Computed properties of CsBeP (P4/nmm)

This crystal was built from CsMgP (P4/nmm; itself a constructed crystal) by replacing Mg by Be.

How was it computed?
The geometry is from r2SCAN (VASP, 520 eV cutoff) under symmetry constraints. Single-point runs followed with the hybrid HSE06 (Quantum ESPRESSO). Values from PBEsol (VASP) follow a separate relaxation.

Computing times, on virtual CPUs of a shared Intel Xeon server
Method | k-points | One run
r2SCAN (VASP) | 6×6×3 | not given
PBEsol (VASP) | 6×6×3 | not given
SCAN+rVV10 (VASP) | 6×6×3 | not given
HSE06 (Quantum ESPRESSO) | 3×3×2 | 3.4 min on 2 CPUs
DD-r2SCANH (VASP) | 3×3×2 | not given
One run is the wall time to compute the 6-atom cell from scratch, at fixed geometry with those k-points, plus any analysis of its bands, orbitals and charges, which differs between methods. One run of DD-r2SCANH (VASP) leaves out the run for its permittivity.

The cell's proportions changed by 32% as it relaxed. The formation energy's elemental references include orthorhombic P. For the thermal conductivity, force constants were fitted to randomly displaced supercells, with k-meshes of their own, for the phonons' Boltzmann equation with three-phonon, four-phonon and isotope scattering. The crystal is perfect, ordered and at its 0 K volume, and conduction and scattering by electrons are left out. With r2SCAN or PBEsol, half of about 90 measured crystals came within a fifth and nine in ten within a factor of 2, not counting the softest and most anharmonic, for which no value is given. Where no program gave Born charges under r2SCAN, PBEsol's were used, which in eleven tests changed a value by up to 4%. A learned potential lacks long-range dipole forces, and is typically 10 to 25% from DFT.

What does the calculation predict?
Band gap (eV): r2SCAN gives 0.92, HSE06 gives 1.06, PBEsol gives 0.65
Formation energy (eV/atom): r2SCAN gives −0.430, PBEsol gives −0.376
Volume per atom (Å³): r2SCAN gives 24.79, PBEsol gives 24.01
Mean lattice thermal conductivity at 300 K (W/(m K)): r2SCAN gives 6.11

In r2SCAN the gap is direct; the valence edge is mainly P p; the conduction edge is mainly Cs p, Cs s and P s.

What is known of its stability?
At 0 K, r2SCAN finds no imaginary vibration at the zone centre.

Where are the atoms?
Tetragonal, P4/nmm (No. 129, origin choice 1), with a = 3.921 Å, c = 9.674 Å
Be 2a (0, 0, 0)
P 2c (0, 1/2, 0.123)
Cs 2c (1/2, 0, 0.319)